Relaxed point defects in BaW2TeO9 (Pnma)

Each is one defect in a periodic cell, named by the atoms that it adds and removes. Nearby atoms may have rearranged, and its site needn't be the most stable one. Unless it was free, the lattice is the bulk crystal's, which may come from another functional.

O in place of one W atom (Ba8O73Te8W15, charge +3, atomic moments summing to 0.9 μB), loosely relaxed in r2SCAN:
104
Lattice="0 11.188 0 0 5.594 -9.883 -14.0329 0 0" pbc="T T T"
O -10.234 10.937 -9.57
W -4.561 7 -9.535
O -9.742 8.21 -9.483
W -4.688 12.595 -9.486
O -10.267 14.162 -9.54
O -9.82 5.687 -9.353
O -7.742 9.916 -9.378
Ba -12.456 12.482 -9.258
O -7.781 15.177 -9.299
Ba -12.475 6.981 -9.165
O -13.285 15.146 -9.019
O -13.252 9.868 -8.863
O -5.679 5.576 -8.293
O -5.563 8.408 -8.28
O -5.709 11.205 -8.235
O -5.725 13.962 -8.16
Te -9.152 7.001 -8.019
O -0.85 5.695 -7.948
O -3.441 6.84 -7.85
O -1.329 8.611 -7.916
Te -8.857 12.571 -7.811
W -6.599 9.747 -7.698
O -3.684 12.559 -7.696
O -1.381 14.08 -7.673
W -6.644 15.413 -7.639
O -1.032 11.388 -7.535
O -8.047 8.325 -7.26
W -13.652 15.295 -7.27
O -8.152 5.627 -7.204
O -10.643 7.167 -7.078
W -13.694 9.72 -7.127
Te -1.79 7.044 -6.97
O -8.052 11.141 -6.881
O -10.49 12.38 -6.89
O -12.397 5.152 -6.756
O -8.121 13.995 -6.812
O -13.035 8.167 -6.738
Te -2.133 12.659 -6.748
O -12.893 13.669 -6.73
O -12.582 10.963 -6.396
O -6.195 9.687 -5.955
O -6.233 4.312 -5.903
Ba -5.438 6.988 -5.578
O -0.724 4.31 -5.507
O -2.917 11.293 -5.508
Ba -5.56 12.566 -5.544
O -0.786 9.733 -5.413
W -11.841 12.626 -5.391
O -3.192 5.385 -5.33
O -3.244 8.597 -5.29
O -2.775 13.812 -5.329
O -10.943 2.829 -4.808
O -11.869 6.6 -4.654
Ba -8.7 9.772 -4.61
Ba -8.671 4.221 -4.47
O -11.238 8.896 -4.452
W -2.306 9.815 -4.461
W -2.174 4.296 -4.434
O -13.223 6.467 -4.305
O -13.349 12.744 -4.348
O -7.94 7.021 -4.052
O -11.128 11.422 -4.119
O -7.949 12.507 -4.035
O -11.048 5.979 -3.792
O -1.365 5.686 -3.271
O -1.307 8.431 -3.258
O -1.449 11.323 -3.26
O -5.92 2.773 -3.175
O -1.244 2.955 -3.065
O -5.973 5.617 -3.055
Te -11.919 9.874 -3.094
O -5.867 11.241 -3.075
O -3.557 4.111 -2.999
O -5.969 8.381 -3.048
O -3.563 9.847 -2.92
Te -12.258 4.146 -2.845
W -0.262 7.069 -2.632
W -0.374 12.625 -2.608
W -7.317 1.383 -2.369
W -7.356 7.016 -2.374
O -12.82 8.338 -2.3
O -13.078 11.018 -2.207
Te -5.2 4.15 -2.097
O -10.551 4.005 -2.014
Te -5.208 9.816 -2.007
O -10.519 10.035 -1.907
O -12.866 2.626 -1.844
O -8.213 2.855 -1.804
O -13.081 5.486 -1.771
O -8.363 5.607 -1.736
O -8.37 8.402 -1.709
O -8.186 11.175 -1.644
O -0.794 1.302 -0.884
O -0.782 7.107 -0.938
O -6.075 1.488 -0.709
O -6.169 7.013 -0.688
W -9.227 4.201 -0.534
Ba -1.513 4.255 -0.497
Ba -1.572 9.818 -0.537
O -3.815 11.219 -0.475
O -3.663 2.718 -0.381
W -9.248 9.742 -0.445
O -3.793 5.682 -0.34
O -3.823 8.369 -0.295

O in place of one W atom (Ba8O73Te8W15, charge -3, atomic moments summing to 0.9 μB), loosely relaxed in r2SCAN:
104
Lattice="0 11.188 0 0 5.594 -9.883 -14.0329 0 0" pbc="T T T"
O -10.237 8.35 -9.799
O -10.223 11.102 -9.754
O -10.136 13.947 -9.836
O -10.395 5.44 -9.529
W -4.616 6.97 -9.38
W -4.568 12.592 -9.433
Ba -12.516 7.031 -9.296
Ba -12.457 12.542 -9.34
O -7.964 9.731 -9.164
O -7.999 15.486 -9.076
O -13.242 15.337 -8.973
O -13.254 9.783 -8.918
O -5.694 8.458 -8.162
O -5.84 11.274 -8.244
O -5.708 14.051 -8.225
O -5.81 5.672 -8.105
O -1.126 5.614 -7.985
O -1.176 8.414 -7.971
O -1.104 11.239 -7.987
Te -8.823 12.568 -7.963
Te -8.793 6.962 -7.853
O -1.228 14.05 -7.923
O -3.562 6.935 -7.633
W -6.696 9.829 -7.599
O -3.586 12.519 -7.595
W -6.699 15.38 -7.574
W -13.769 4.185 -7.266
O -10.566 12.643 -7.255
O -10.541 7.068 -7.171
W -13.755 9.797 -7.162
Te -1.842 7.016 -6.889
O -8.229 11.144 -6.873
Te -1.86 12.579 -6.877
O -8.119 13.94 -6.868
O -8.074 8.356 -6.784
O -12.748 5.574 -6.687
O -8.158 5.606 -6.708
O -12.704 11.19 -6.654
O -12.829 13.945 -6.659
O -12.784 8.344 -6.644
O -6.175 4.108 -5.874
O -6.166 9.913 -5.899
O -0.893 4.254 -5.591
O -0.857 9.833 -5.64
W -11.626 6.978 -5.469
W -11.597 12.591 -5.493
Ba -5.474 12.58 -5.452
Ba -5.47 6.979 -5.448
O -3.21 8.448 -5.312
O -3.24 11.191 -5.155
O -3.252 14.093 -5.225
O -3.221 5.594 -5.099
O -10.74 2.783 -4.826
O -10.712 5.636 -4.8
O -10.665 11.273 -4.807
O -10.798 8.339 -4.717
W -2.368 4.21 -4.447
Ba -8.489 9.764 -4.361
W -2.473 9.783 -4.394
Ba -8.458 4.172 -4.329
O -13.06 6.894 -4.314
O -12.998 12.567 -4.283
O -7.914 12.631 -3.921
O -5.82 5.305 -3.451
O -8.56 6.94 -3.492
O -6.051 8.433 -3.434
O -1.129 8.353 -3.368
O -1.181 2.765 -3.345
O -1.139 11.15 -3.307
O -1.177 5.543 -3.214
O -5.687 2.56 -2.979
Te -12.158 4.182 -3.002
Te -12.126 9.819 -2.991
O -3.326 9.699 -2.842
O -3.361 4.126 -2.734
W -0.225 6.979 -2.676
O -6.23 11.047 -2.722
W -0.24 12.573 -2.686
O -10.443 4.123 -2.28
W -7.3 1.414 -2.232
O -8.761 6.73 -2.199
O -10.406 9.845 -2.238
Te -5.197 4.211 -2.143
O -12.777 8.357 -1.983
O -12.866 2.786 -1.932
O -12.807 5.597 -1.92
O -12.834 11.197 -1.896
O -8.239 5.466 -1.835
Te -5.985 9.263 -1.829
O -8.04 3.076 -1.721
O -7.905 9.169 -1.677
O -8.545 11.625 -1.414
O -0.82 1.398 -0.994
O -0.759 7.042 -0.97
O -5.952 7.202 -0.684
Ba -1.587 9.832 -0.621
O -6.129 1.453 -0.538
W -9.329 4.128 -0.533
Ba -1.529 4.201 -0.537
W -9.371 9.853 -0.473
O -3.687 2.684 -0.201
O -3.74 5.6 -0.24
O -3.82 11.178 -0.185
O -3.575 8.315 -0.112

O in place of one W atom (Ba8O73Te8W15, charge -5, atomic moments summing to 0.9 μB), loosely relaxed in r2SCAN:
104
Lattice="0 11.188 0 0 5.594 -9.883 -14.0329 0 0" pbc="T T T"
O -3.694 13.986 -9.868
O -10.288 5.384 -9.487
O -9.925 8.245 -9.488
O -10.38 10.965 -9.522
Ba -12.408 7.09 -9.351
W -4.614 6.938 -9.345
Ba -12.451 12.558 -9.309
W -4.702 12.655 -9.325
O -7.833 9.952 -9.194
O -7.953 15.221 -9.162
O -13.237 15.362 -8.97
O -13.291 9.824 -8.926
Te -8.934 7.089 -8.242
O -5.76 5.589 -8.133
O -5.725 8.376 -8.135
O -5.772 11.219 -8.119
O -5.836 13.936 -8.057
O -1.193 8.408 -7.971
O -1.169 5.579 -7.938
O -1.149 11.228 -7.934
Te -8.789 12.611 -7.851
O -1.193 14.02 -7.934
O -3.562 6.926 -7.574
W -6.719 9.762 -7.579
O -3.58 12.563 -7.513
W -6.774 4.259 -7.44
W -13.79 4.193 -7.272
O -10.545 6.973 -7.211
W -13.765 9.812 -7.163
O -10.576 12.673 -7.195
O -8.247 8.473 -7.086
O -8.201 5.398 -6.952
Te -1.839 7.025 -6.86
O -8.189 11.185 -6.792
Te -1.866 12.596 -6.829
O -12.797 5.592 -6.681
O -12.794 8.344 -6.707
O -8.145 13.927 -6.692
O -12.73 11.201 -6.627
O -12.815 13.976 -6.649
O -6.23 9.792 -5.855
O -6.12 4.164 -5.787
O -0.912 4.178 -5.57
O -0.846 9.805 -5.619
W -11.624 6.967 -5.531
W -11.588 12.649 -5.458
Ba -5.549 12.567 -5.487
Ba -5.438 6.973 -5.394
O -3.197 8.466 -5.296
O -3.313 2.922 -5.156
O -3.214 11.212 -5.122
O -3.161 5.617 -5.036
O -10.712 2.81 -4.771
O -10.777 5.631 -4.773
O -10.846 8.369 -4.812
O -10.701 11.3 -4.769
O -8.011 7.038 -4.738
W -2.369 4.188 -4.398
Ba -8.502 9.684 -4.385
W -2.454 9.794 -4.37
O -13.066 6.932 -4.34
O -13.016 12.655 -4.259
Ba -8.433 4.407 -4.193
O -7.952 12.653 -3.901
O -8.779 7.077 -3.632
O -1.169 8.278 -3.374
O -1.271 2.691 -3.313
O -5.879 5.283 -3.314
O -5.849 8.396 -3.34
O -1.064 11.084 -3.293
O -1.087 5.462 -3.179
O -5.651 2.516 -2.957
Te -12.118 9.843 -3.008
Te -12.141 4.167 -2.94
O -3.272 9.728 -2.804
O -6.243 11.014 -2.766
O -3.364 4.17 -2.673
W -0.187 6.959 -2.692
W -0.252 12.555 -2.651
O -10.412 9.857 -2.267
W -7.318 1.406 -2.235
O -10.504 3.902 -2.109
Te -5.206 4.15 -2.064
O -12.83 8.415 -1.978
O -13 2.852 -1.868
O -12.691 5.668 -1.929
O -12.761 11.27 -1.92
O -7.936 9.092 -1.791
Te -6.012 9.294 -1.788
O -7.989 3.02 -1.659
O -8.491 5.565 -1.578
O -8.501 11.555 -1.382
O -0.833 1.325 -0.964
O -0.731 7.004 -0.976
O -6.07 1.385 -0.554
O -6.036 7.237 -0.616
Ba -1.607 9.748 -0.598
Ba -1.613 4.254 -0.477
W -9.217 4.382 -0.541
W -9.307 9.745 -0.49
O -3.717 11.21 -0.155
O -3.707 2.706 -0.117
O -3.817 5.678 -0.147
O -10.194 8.285 -0.06

Ba in place of one O atom (Ba9O71Te8W16, charge +2), loosely relaxed in r2SCAN:
104
Lattice="0 11.188 0 0 5.594 -9.883 -14.0329 0 0" pbc="T T T"
O -10.366 8.476 -9.69
O -10.294 11.172 -9.675
O -10.297 5.512 -9.623
O -10.225 14.054 -9.626
Ba -12.592 7.044 -9.396
W -4.625 6.999 -9.405
W -4.621 12.61 -9.385
Ba -12.526 12.552 -9.345
O -7.947 15.408 -9.264
O -8.028 9.811 -9.138
O -13.223 9.837 -8.935
O -13.189 15.373 -8.894
O -5.767 5.625 -8.192
O -5.764 8.403 -8.228
O -5.825 11.237 -8.226
O -5.786 13.991 -8.215
O -1.184 5.599 -7.996
O -1.115 8.399 -7.974
O -1.134 11.181 -7.909
Te -8.807 12.447 -7.946
O -1.202 14.036 -7.934
Te -8.943 7.139 -7.835
O -3.572 7.034 -7.674
O -3.569 12.574 -7.653
W -6.681 9.787 -7.558
W -6.724 15.413 -7.61
W -13.874 4.211 -7.23
Ba -10.535 4.19 -7.205
W -13.744 9.797 -7.234
O -10.574 12.585 -7.204
O -8.222 13.984 -6.964
O -8.218 5.54 -6.925
Te -1.866 7.012 -6.911
Te -1.874 12.592 -6.858
O -12.796 5.655 -6.701
O -12.69 8.348 -6.744
O -8.057 8.454 -6.736
O -8.14 11.171 -6.75
O -12.763 11.177 -6.593
O -12.848 14.021 -6.597
O -6.227 4.186 -5.897
O -6.054 9.828 -5.894
O -0.955 4.297 -5.592
O -0.881 9.712 -5.599
Ba -5.527 7.01 -5.52
Ba -5.494 12.597 -5.498
W -11.766 7.091 -5.441
W -11.626 12.529 -5.423
O -3.306 5.574 -5.154
O -3.245 8.431 -5.19
O -3.195 11.129 -5.245
O -3.256 14.07 -5.198
O -10.702 5.726 -5.041
O -10.732 2.77 -4.864
O -10.784 8.398 -4.832
O -10.703 11.255 -4.688
W -2.379 9.775 -4.474
W -2.439 4.237 -4.438
Ba -8.48 9.778 -4.335
O -13.035 12.586 -4.251
Ba -8.42 4.232 -4.198
O -13.093 6.992 -4.236
O -7.849 6.979 -3.956
O -7.85 12.643 -3.957
O -1.225 2.823 -3.326
O -1.216 11.189 -3.316
O -1.254 5.604 -3.246
O -1.235 8.414 -3.244
O -5.884 2.821 -3.009
Te -12.194 4.223 -2.953
O -5.871 5.603 -3.023
O -5.872 8.398 -3.043
O -5.895 11.206 -3.034
Te -12.228 9.798 -2.933
O -3.449 9.823 -2.778
O -3.45 4.194 -2.723
W -0.31 12.608 -2.687
W -0.335 7 -2.584
W -7.312 1.418 -2.257
W -7.292 7.007 -2.257
O -10.463 4.249 -2.236
O -10.497 9.77 -2.206
Te -5.166 9.803 -1.989
O -12.893 2.81 -1.92
Te -5.171 4.214 -1.939
O -12.914 5.619 -1.889
O -12.911 8.376 -1.876
O -12.91 11.207 -1.881
O -8.256 8.427 -1.688
O -8.293 11.198 -1.688
O -8.256 2.837 -1.639
O -8.234 5.594 -1.639
O -0.882 1.428 -0.999
O -0.911 6.997 -0.909
O -6.071 1.388 -0.678
O -6.063 7.034 -0.676
Ba -1.561 4.196 -0.551
Ba -1.541 9.82 -0.582
W -9.415 4.203 -0.457
W -9.372 9.809 -0.537
O -3.762 2.753 -0.243
O -3.767 5.657 -0.218
O -3.732 8.351 -0.208
O -3.745 11.247 -0.219

Ba in place of one O atom (Ba9O71Te8W16, charge +4), relaxed in r2SCAN:
104
Lattice="0 11.188 0 0 5.594 -9.883 -14.0329 0 0" pbc="T T T"
O -10.243 11.16 -9.852
O -10.276 14.032 -9.831
O -10.318 5.554 -9.63
O -10.318 8.453 -9.604
W -4.672 6.996 -9.47
Ba -12.574 6.992 -9.301
O -7.949 9.794 -9.28
O -7.97 15.387 -9.253
Ba -12.607 12.585 -9.156
W -4.442 12.586 -9.13
O -13.195 9.835 -8.946
O -13.194 15.338 -8.944
O -5.793 5.592 -8.253
O -5.78 8.387 -8.249
O -5.742 11.216 -8.178
O -5.751 13.951 -8.182
O -1.108 5.58 -8.016
O -1.113 8.398 -8.018
Te -8.809 6.988 -7.873
O -1.143 11.182 -7.894
Te -8.871 12.586 -7.938
O -1.14 13.984 -7.896
O -3.527 6.966 -7.848
W -6.704 9.801 -7.599
O -3.452 12.588 -7.552
W -6.708 15.368 -7.596
W -13.719 4.199 -7.243
W -13.722 9.78 -7.246
O -10.577 12.582 -7.167
O -10.53 6.988 -7.133
Te -1.837 6.988 -6.983
O -8.16 11.162 -6.904
O -8.161 14.003 -6.896
O -8.113 5.598 -6.791
O -8.116 8.393 -6.809
O -12.742 5.607 -6.667
O -12.743 8.374 -6.671
Te -1.697 12.584 -6.747
O -12.798 11.202 -6.616
O -12.794 13.964 -6.617
O -6.138 4.191 -5.915
O -6.136 9.791 -5.918
O -0.885 4.27 -5.606
Ba -5.412 6.982 -5.626
O -0.889 9.709 -5.607
W -11.662 6.991 -5.49
W -11.67 12.583 -5.431
Ba -5.409 12.586 -5.443
O -3.258 5.536 -5.233
O -3.26 8.442 -5.24
O -3.158 11.143 -5.233
O -3.155 14.025 -5.237
O -10.792 2.746 -4.724
O -10.783 5.67 -4.677
O -10.776 8.314 -4.684
O -10.789 11.234 -4.724
Ba -8.55 4.035 -4.453
W -2.353 4.228 -4.501
W -2.354 9.75 -4.504
Ba -8.547 9.951 -4.455
O -13.116 6.999 -4.355
O -13.092 12.583 -4.262
O -7.81 12.581 -4.008
O -1.237 2.821 -3.282
O -1.245 5.58 -3.268
O -1.254 8.401 -3.267
O -1.241 11.154 -3.278
O -5.85 5.718 -3.086
O -5.929 8.28 -3.113
O -5.884 2.802 -3.024
Te -12.239 4.063 -3.031
Te -12.235 9.921 -3.031
O -5.853 11.22 -2.987
O -3.465 4.218 -2.788
O -3.48 9.742 -2.79
W -0.291 6.993 -2.691
W -0.35 12.582 -2.641
W -7.324 1.404 -2.285
O -10.492 4.165 -2.264
Ba -10.484 6.995 -2.26
O -10.485 9.816 -2.268
Te -5.144 4.198 -2.004
O -12.822 5.606 -2.04
O -8.181 5.67 -1.989
W -6.947 7.018 -2.012
O -12.825 8.384 -2.035
Te -5.133 9.817 -1.968
O -12.924 2.761 -1.864
O -8.193 8.346 -1.867
O -12.918 11.224 -1.867
O -8.308 2.822 -1.734
O -8.292 11.173 -1.721
O -0.934 1.391 -0.964
O -0.767 6.991 -0.974
O -6.195 1.431 -0.653
Ba -1.529 4.191 -0.576
Ba -1.534 9.792 -0.569
W -9.405 4.095 -0.512
O -6.128 6.977 -0.465
W -9.41 9.885 -0.506
O -3.864 2.744 -0.389
O -3.934 11.211 -0.441
O -3.742 5.663 -0.135
O -3.754 8.328 -0.138

Ba in place of one O atom (Ba9O71Te8W16, charge +3, atomic moments summing to 0.7 μB), loosely relaxed in r2SCAN:
104
Lattice="0 11.188 0 0 5.594 -9.883 -14.0329 0 0" pbc="T T T"
O -10.356 8.445 -9.745
O -10.211 5.524 -9.594
O -10.278 11.144 -9.629
O -10.196 14.056 -9.615
Ba -12.598 7.038 -9.396
W -4.637 7 -9.428
W -4.58 12.616 -9.411
Ba -12.513 12.566 -9.338
O -7.883 15.38 -9.311
O -8.016 9.726 -9.153
O -13.175 9.842 -8.904
O -13.144 15.379 -8.854
O -5.777 5.639 -8.188
O -5.734 8.445 -8.244
O -5.819 11.275 -8.235
O -5.707 13.997 -8.201
Te -8.662 7.13 -8.061
O -1.194 5.583 -8.012
O -1.065 8.372 -7.981
Te -8.831 12.45 -7.975
O -1.218 14.054 -7.894
O -1.116 11.144 -7.83
O -3.564 7.054 -7.712
O -3.535 12.541 -7.669
W -6.66 9.834 -7.583
W -6.696 15.378 -7.641
W -13.89 4.194 -7.214
Ba -10.571 4.204 -7.233
W -13.748 9.822 -7.226
O -10.577 12.61 -7.199
O -8.234 5.576 -7.041
O -8.214 13.992 -7.001
Te -1.863 7 -6.937
O -12.642 8.311 -6.763
O -8 8.352 -6.786
O -8.181 11.122 -6.807
Te -1.884 12.599 -6.798
O -12.851 5.659 -6.657
O -12.87 14.001 -6.573
O -12.743 11.149 -6.542
O -6.271 4.203 -5.91
O -6.08 9.847 -5.905
O -0.954 4.337 -5.556
O -0.842 9.624 -5.562
Ba -5.515 7.012 -5.519
Ba -5.454 12.597 -5.475
W -11.919 7.146 -5.384
W -11.618 12.561 -5.4
O -10.659 5.899 -5.263
O -3.115 11.125 -5.298
O -3.261 8.433 -5.179
O -3.213 14.055 -5.232
O -3.333 5.56 -5.136
O -10.74 2.822 -4.867
O -10.971 8.447 -4.684
O -10.67 11.302 -4.674
W -2.363 9.752 -4.471
W -2.443 4.239 -4.427
Ba -8.526 9.742 -4.354
Ba -8.45 4.237 -4.206
O -13.01 12.596 -4.213
O -13.159 6.874 -4.143
O -7.856 6.956 -3.955
O -7.851 12.631 -3.996
O -1.214 2.827 -3.321
O -1.197 11.183 -3.311
O -1.323 5.603 -3.171
O -1.283 8.404 -3.197
O -5.885 8.403 -3.068
O -5.899 2.813 -3.012
O -5.863 5.61 -3.005
O -5.892 11.217 -3.032
Te -12.233 4.249 -2.909
Te -12.256 9.822 -2.904
O -3.459 9.863 -2.803
O -3.472 4.143 -2.73
W -0.312 12.609 -2.674
W -0.397 6.996 -2.512
W -7.318 1.414 -2.297
W -7.277 6.998 -2.265
O -10.48 4.321 -2.229
O -10.526 9.774 -2.167
Te -5.169 9.799 -2.004
O -12.889 2.815 -1.891
Te -5.177 4.198 -1.928
O -12.946 8.377 -1.873
O -12.986 5.592 -1.804
O -12.926 11.221 -1.825
O -8.281 2.829 -1.685
O -8.261 8.418 -1.709
O -8.298 11.188 -1.721
O -8.213 5.59 -1.613
O -0.9 1.441 -0.991
O -0.941 7.009 -0.83
O -6.119 1.394 -0.661
O -6.04 7.074 -0.674
W -9.344 9.797 -0.555
Ba -1.538 9.855 -0.57
W -9.416 4.197 -0.478
Ba -1.563 4.171 -0.537
O -3.785 2.741 -0.303
O -3.767 5.644 -0.251
O -3.685 8.347 -0.232
O -3.779 11.237 -0.244

Ba in place of one O atom (Ba9O71Te8W16, charge +1, atomic moments summing to 0.9 μB), loosely relaxed in r2SCAN:
104
Lattice="0 11.188 0 0 5.594 -9.883 -14.0329 0 0" pbc="T T T"
O -10.353 8.473 -9.705
O -10.299 11.172 -9.692
O -10.28 5.512 -9.624
O -10.22 14.052 -9.626
Ba -12.585 7.045 -9.373
W -4.618 6.998 -9.399
W -4.618 12.61 -9.38
Ba -12.539 12.548 -9.326
O -7.93 15.396 -9.279
O -8.023 9.823 -9.148
O -13.211 9.815 -8.955
O -13.176 15.382 -8.907
O -5.77 5.634 -8.182
O -5.755 8.419 -8.236
O -5.831 11.249 -8.22
O -5.775 14 -8.212
O -1.194 5.595 -8.007
O -1.12 8.392 -7.986
O -1.206 14.028 -7.958
Te -8.925 7.132 -7.869
O -1.109 11.206 -7.932
Te -8.811 12.454 -7.948
O -3.571 7.042 -7.667
O -3.564 12.566 -7.653
W -6.685 9.791 -7.558
W -6.725 15.415 -7.605
W -13.733 9.794 -7.252
W -13.875 4.206 -7.247
Ba -10.568 4.198 -7.194
O -10.565 12.586 -7.211
O -8.22 13.989 -6.967
O -8.222 5.529 -6.94
Te -1.847 7.01 -6.923
Te -1.851 12.594 -6.877
O -12.68 8.305 -6.758
O -8.051 8.453 -6.752
O -8.145 11.17 -6.754
O -12.798 5.667 -6.704
O -12.726 11.176 -6.578
O -12.847 13.988 -6.6
O -6.228 4.186 -5.892
O -6.06 9.831 -5.894
O -0.963 4.285 -5.588
O -0.884 9.715 -5.601
Ba -5.516 7.016 -5.522
Ba -5.481 12.591 -5.498
W -11.812 7.091 -5.442
W -11.674 12.534 -5.437
O -3.256 8.434 -5.158
O -3.199 11.131 -5.223
O -3.273 14.07 -5.168
O -3.318 5.57 -5.125
O -10.727 5.722 -5.038
O -10.738 2.768 -4.878
O -10.842 8.395 -4.771
O -10.74 11.278 -4.649
W -2.366 9.775 -4.47
W -2.433 4.234 -4.43
Ba -8.531 9.778 -4.357
Ba -8.451 4.228 -4.217
O -13.158 6.98 -4.244
O -13.069 12.607 -4.245
O -7.833 6.976 -3.968
O -7.843 12.643 -3.964
O -1.234 2.826 -3.294
O -1.216 11.186 -3.29
O -1.266 5.599 -3.222
O -1.247 8.422 -3.225
O -5.874 2.817 -3.009
Te -12.192 4.221 -2.962
O -5.858 5.608 -3.014
O -5.864 8.4 -3.047
O -5.889 11.209 -3.037
Te -12.221 9.807 -2.95
O -3.447 9.837 -2.757
O -3.447 4.191 -2.699
W -0.306 12.609 -2.671
W -0.331 7.002 -2.589
W -7.304 1.417 -2.264
W -7.282 7.007 -2.268
O -10.457 4.246 -2.248
O -10.495 9.771 -2.204
Te -5.165 9.806 -1.988
O -12.886 2.813 -1.917
Te -5.167 4.209 -1.931
O -12.907 5.615 -1.892
O -12.901 8.379 -1.893
O -12.895 11.218 -1.884
O -8.229 5.594 -1.651
O -8.254 8.424 -1.702
O -8.285 11.198 -1.696
O -8.246 2.839 -1.65
O -0.868 1.427 -0.976
O -0.889 7.001 -0.899
O -6.064 1.382 -0.678
O -6.063 7.043 -0.674
Ba -1.531 9.815 -0.588
W -9.412 4.209 -0.47
Ba -1.548 4.202 -0.55
W -9.367 9.804 -0.54
O -3.755 2.746 -0.249
O -3.775 5.65 -0.214
O -3.725 8.346 -0.205
O -3.74 11.239 -0.199

Ba in place of one Te atom (Ba9O72Te7W16, charge -2), loosely relaxed in r2SCAN:
104
Lattice="0 11.188 0 0 5.594 -9.883 -14.0329 0 0" pbc="T T T"
O -10.376 8.492 -9.825
O -10.372 16.685 -9.828
O -10.315 11.19 -9.72
O -10.319 13.988 -9.712
W -4.616 6.995 -9.373
Ba -12.5 6.993 -9.292
Ba -12.536 12.586 -9.334
W -4.742 12.588 -9.343
O -8.019 9.781 -9.241
O -8.019 15.391 -9.239
O -13.219 9.775 -8.927
O -13.219 15.404 -8.926
Ba -8.499 6.994 -8.637
O -5.799 5.625 -8.211
O -5.799 8.364 -8.213
O -5.885 11.255 -8.248
O -5.882 13.923 -8.249
O -1.189 5.576 -7.968
O -1.191 8.413 -7.971
O -1.175 11.189 -7.986
O -1.176 13.988 -7.99
Te -8.779 12.586 -7.86
O -3.581 6.996 -7.634
O -3.594 12.59 -7.641
W -6.72 4.236 -7.452
W -6.721 9.752 -7.452
W -13.769 4.18 -7.223
W -13.769 9.802 -7.225
O -10.55 12.583 -7.179
O -10.736 6.992 -7.117
Te -1.843 6.994 -6.905
Te -1.87 12.589 -6.915
O -8.04 5.308 -6.768
O -8.042 8.68 -6.77
O -8.109 11.232 -6.755
O -8.11 13.942 -6.757
O -12.886 5.581 -6.555
O -12.889 8.399 -6.561
O -12.797 11.208 -6.643
O -12.8 13.958 -6.646
O -5.892 4.095 -5.885
O -5.889 9.886 -5.887
O -0.973 4.137 -5.616
O -0.971 9.845 -5.615
Ba -5.501 12.585 -5.551
W -11.542 6.992 -5.531
Ba -5.469 6.991 -5.5
W -11.616 12.584 -5.458
O -3.259 5.523 -5.142
O -3.255 8.458 -5.136
O -3.27 11.165 -5.103
O -3.269 14.004 -5.094
O -10.741 2.747 -4.759
O -10.736 11.241 -4.753
O -10.783 5.626 -4.69
O -10.787 8.363 -4.695
Ba -8.525 4.224 -4.394
W -2.387 4.175 -4.425
Ba -8.523 9.76 -4.393
W -2.386 9.812 -4.426
O -13.132 6.993 -4.272
O -13.07 12.585 -4.308
O -7.789 6.996 -4.034
O -7.857 12.59 -3.999
O -1.199 2.808 -3.251
O -1.245 5.567 -3.268
O -1.242 8.424 -3.264
O -1.202 11.18 -3.253
O -5.841 2.778 -3.003
Te -12.166 4.212 -3.027
O -5.842 5.591 -3.043
O -5.848 8.401 -3.043
Te -12.165 9.771 -3.026
O -5.837 11.213 -3.007
W -0.248 6.994 -2.75
O -3.439 4.192 -2.683
O -3.44 9.797 -2.684
W -0.234 12.587 -2.64
W -7.278 1.398 -2.318
O -10.427 4.235 -2.309
W -7.29 6.991 -2.313
O -10.426 9.748 -2.308
O -12.829 2.774 -1.948
Te -5.165 4.204 -1.938
O -12.865 5.579 -1.927
O -12.862 8.402 -1.925
Te -5.166 9.786 -1.94
O -12.831 11.208 -1.949
O -8.227 2.789 -1.664
O -8.253 5.577 -1.738
O -8.258 8.399 -1.731
O -8.223 11.189 -1.67
O -0.763 6.991 -1
O -0.795 1.396 -0.948
O -6.11 6.995 -0.735
O -6.087 1.399 -0.627
Ba -1.527 4.272 -0.589
Ba -1.529 9.712 -0.588
W -9.428 4.258 -0.529
W -9.428 9.725 -0.528
O -3.738 2.742 -0.211
O -3.833 5.646 -0.182
O -3.831 8.339 -0.185
O -3.74 11.244 -0.207
